Relaxed structures: Pd3AuSn2Sb6

One point defect at a time was put into Pd3AuSn2Sb6: Pd-on-Sn antisite; Sb-on-Sn antisite; Pd interstitial. The perfect cell has 24 atoms. Its lattice was held, and the atoms relaxed.

Pd3AuSn2Sb6 (R-3), relaxed in PBEsol:
{"group": "R-3", "cell": {"a": 9.215, "c": 11.31}, "sites": [["Au", "3b", 0, 0, 0.5], ["Pd", "9d", 0, 0.5, 0.5], ["Sb", "18f", 0.0039, 0.2574, 0.6285], ["Sn", "6c", 0, 0, 0.1289]]}

A neutral Pd-on-Sn antisite in Pd3AuSn2Sb6 (R-3), 24-atom cell, relaxed in r2SCAN:
{"group": "R3", "cell": {"a": 9.303, "c": 22.796}, "sites": [["Au", "3a", 0, 0, 0.2441], ["Au", "3a", 0, 0, 0.7461], ["Pd", "3a", 0, 0, 0.1118], ["Pd", "9b", 0.164, 0.3334, 0.5809], ["Pd", "9b", 0.1656, 0.8269, 0.0773], ["Sb", "9b", 0.078, 0.4109, 0.8447], ["Sb", "9b", 0.0787, 0.4105, 0.3489], ["Sb", "9b", 0.08, 0.6696, 0.9742], ["Sb", "9b", 0.0842, 0.6736, 0.4777], ["Sn", "3a", 0, 0, 0.4319], ["Sn", "3a", 0, 0, 0.5617], ["Sn", "3a", 0, 0, 0.9933]]}

A neutral Pd-on-Sn antisite in Pd3AuSn2Sb6 (R-3), 24-atom cell, relaxed in PBEsol:
{"group": "R3", "cell": {"a": 9.215, "c": 22.621}, "sites": [["Au", "3a", 0, 0, 0.254], ["Au", "3a", 0, 0, 0.7563], ["Pd", "3a", 0, 0, 0.8877], ["Pd", "9b", 0.0035, 0.5062, 0.2562], ["Pd", "9b", 0.0036, 0.499, 0.7522], ["Sb", "9b", 0.0038, 0.7473, 0.6928], ["Sb", "9b", 0.0085, 0.7509, 0.1893], ["Sb", "9b", 0.077, 0.4088, 0.4883], ["Sb", "9b", 0.0775, 0.4099, 0.984], ["Sn", "3a", 0, 0, 0.0081], ["Sn", "3a", 0, 0, 0.4373], ["Sn", "3a", 0, 0, 0.5684]]}

A neutral Sb-on-Sn antisite in Pd3AuSn2Sb6 (R-3), 24-atom cell, relaxed in r2SCAN:
{"group": "R3", "cell": {"a": 9.303, "c": 22.796}, "sites": [["Au", "3a", 0, 0, 0.2493], ["Au", "3a", 0, 0, 0.7503], ["Pd", "9b", 0.0008, 0.5007, 0.7496], ["Pd", "9b", 0.1665, 0.8325, 0.5836], ["Sb", "3a", 0, 0, 0.0635], ["Sb", "9b", 0.0008, 0.2554, 0.6854], ["Sb", "9b", 0.0022, 0.2578, 0.1856], ["Sb", "9b", 0.0786, 0.6688, 0.4812], ["Sb", "9b", 0.0801, 0.6692, 0.9806], ["Sn", "3a", 0, 0, 0.437], ["Sn", "3a", 0, 0, 0.5647], ["Sn", "3a", 0, 0, 0.9372]]}

A neutral Sb-on-Sn antisite in Pd3AuSn2Sb6 (R-3), 24-atom cell, relaxed in PBEsol:
{"group": "R3", "cell": {"a": 9.215, "c": 22.621}, "sites": [["Au", "3a", 0, 0, 0.2497], ["Au", "3a", 0, 0, 0.7507], ["Pd", "9b", 0.0006, 0.5007, 0.7498], ["Pd", "9b", 0.167, 0.8324, 0.5837], ["Sb", "3a", 0, 0, 0.936], ["Sb", "9b", 0.004, 0.7458, 0.1857], ["Sb", "9b", 0.0042, 0.7473, 0.6863], ["Sb", "9b", 0.0784, 0.4078, 0.4808], ["Sb", "9b", 0.0794, 0.41, 0.981], ["Sn", "3a", 0, 0, 0.0635], ["Sn", "3a", 0, 0, 0.4348], ["Sn", "3a", 0, 0, 0.5637]]}

A neutral Pd interstitial in Pd3AuSn2Sb6 (R-3), 24-atom cell, relaxed in r2SCAN:
{"group": "R3", "cell": {"a": 9.303, "c": 22.796}, "sites": [["Au", "3a", 0, 0, 0.2384], ["Au", "3a", 0, 0, 0.7462], ["Pd", "3a", 0, 0, 0.357], ["Pd", "9b", 0.1664, 0.8296, 0.0813], ["Pd", "9b", 0.1668, 0.3386, 0.5798], ["Sb", "9b", 0.0011, 0.2587, 0.1814], ["Sb", "9b", 0.0018, 0.2589, 0.6831], ["Sb", "9b", 0.0716, 0.6679, 0.9777], ["Sb", "9b", 0.0821, 0.6682, 0.4772], ["Sn", "3a", 0, 0, 0.0621], ["Sn", "3a", 0, 0, 0.4658], ["Sn", "3a", 0, 0, 0.5869], ["Sn", "3a", 0, 0, 0.9337]]}

A neutral Pd interstitial in Pd3AuSn2Sb6 (R-3), 24-atom cell, relaxed in PBEsol:
{"group": "R3", "cell": {"a": 9.215, "c": 22.621}, "sites": [["Au", "3a", 0, 0, 0.2611], ["Au", "3a", 0, 0, 0.7678], ["Pd", "3a", 0, 0, 0.6485], ["Pd", "9b", 0.0048, 0.4997, 0.7603], ["Pd", "9b", 0.0056, 0.5066, 0.2584], ["Sb", "9b", 0.0022, 0.7385, 0.6961], ["Sb", "9b", 0.0024, 0.75, 0.1962], ["Sb", "9b", 0.0744, 0.4035, 0.9894], ["Sb", "9b", 0.0769, 0.4061, 0.4915], ["Sn", "3a", 0, 0, 0.0728], ["Sn", "3a", 0, 0, 0.4162], ["Sn", "3a", 0, 0, 0.5385], ["Sn", "3a", 0, 0, 0.9431]]}
